Relaxed crystal structures

SnS2 (R-3m), relaxed in HSE06+D3:
{"group": "R-3m", "cell": {"a": 3.624, "c": 51.662}, "sites": [["Sn", "3a", 0, 0, 0], ["Sn", "6c", 0, 0, 0.4446], ["S", "6c", 0, 0, 0.1393], ["S", "6c", 0, 0, 0.2501], ["S", "6c", 0, 0, 0.3614]]}

Li2SnS3 (C2/c), relaxed in HSE06+D3:
{"group": "C2/c", "cell": {"a": 6.27, "b": 10.868, "c": 12.064, "beta": 99.99}, "sites": [["Sn", "4e", 0, 0.4166, 0.25], ["Sn", "4e", 0, 0.7502, 0.25], ["Li", "4e", 0, 0.0828, 0.25], ["Li", "4d", 0.25, 0.25, 0.5], ["Li", "8f", 0.2549, 0.0847, 0.0001], ["S", "8f", 0.1316, 0.2552, 0.1279], ["S", "8f", 0.116, 0.583, 0.128], ["S", "8f", 0.131, 0.9107, 0.1261]]}

ZrSnS4 (P2/m), relaxed in HSE06+D3:
{"group": "P2/m", "cell": {"a": 6.332, "b": 3.613, "c": 5.704, "beta": 88.44}, "sites": [["Sn", "1a", 0, 0, 0], ["Zr", "1e", 0.5, 0.5, 0], ["S", "2m", 0.3329, 0, 0.2568], ["S", "2n", 0.8336, 0.5, 0.2534]]}

SnS2 (P42/nmc), relaxed in HSE06+D3:
{"group": "P4_2/nmc", "origin": 1, "cell": {"a": 3.732, "c": 10.674}, "sites": [["Sn", "2a", 0, 0, 0], ["S", "4d", 0, 0.5, 0.141]]}

K2Sn2S5 (C2/c), relaxed in HSE06+D3:
{"group": "C2/c", "cell": {"a": 10.917, "b": 7.606, "c": 11.476, "beta": 108.06}, "sites": [["K", "8f", 0.2775, 0.8347, 0.1824], ["Sn", "8f", 0.9067, 0.8419, 0.0589], ["S", "4e", 0, 0.6744, 0.25], ["S", "8f", 1.0195, 0.1338, 0.1192], ["S", "8f", 0.8041, 0.5462, 0.9602]]}

ZrSn5S12 (P2/m), relaxed in HSE06+D3:
{"group": "P2/m", "cell": {"a": 18.875, "b": 3.62, "c": 5.733, "beta": 89.4}, "sites": [["Zr", "1a", 0, 0, 0], ["Sn", "2n", 0.167, 0.5, 0.0085], ["Sn", "2m", 0.3337, 0, 0.0074], ["Sn", "1e", 0.5, 0.5, 0], ["S", "2m", 0.1112, 0, 0.2587], ["S", "2n", 0.278, 0.5, 0.2604], ["S", "2m", 0.4448, 0, 0.2555], ["S", "2n", 0.6111, 0.5, 0.2486], ["S", "2m", 0.7773, 0, 0.2443], ["S", "2n", 0.9437, 0.5, 0.2528]]}

In2Ga2Sn5S16 (P-3m1), relaxed in HSE06+D3:
{"group": "P-3m1", "cell": {"a": 3.675, "c": 46.291}, "sites": [["Sn", "1a", 0, 0, 0], ["S", "2d", "1/3", "2/3", 0.0308], ["S", "2d", "1/3", "2/3", 0.907], ["Ga", "2c", 0, 0, 0.1142], ["S", "2c", 0, 0, 0.1612], ["In", "2d", "1/3", "2/3", 0.197], ["S", "2d", "1/3", "2/3", 0.7755], ["S", "2c", 0, 0, 0.2856], ["Sn", "2d", "1/3", "2/3", 0.3164], ["S", "2d", "1/3", "2/3", 0.6527], ["S", "2c", 0, 0, 0.4075], ["Sn", "2d", "1/3", "2/3", 0.4383], ["S", "2d", "1/3", "2/3", 0.5309]]}

SnS2 (Fd-3m), relaxed in HSE06+D3:
{"group": "Fd-3m", "origin": 2, "cell": {"a": 10.225}, "sites": [["Sn", "16d", 0.5, 0.5, 0.5], ["S", "32e", 0.2512, 0.2512, 0.2512]]}
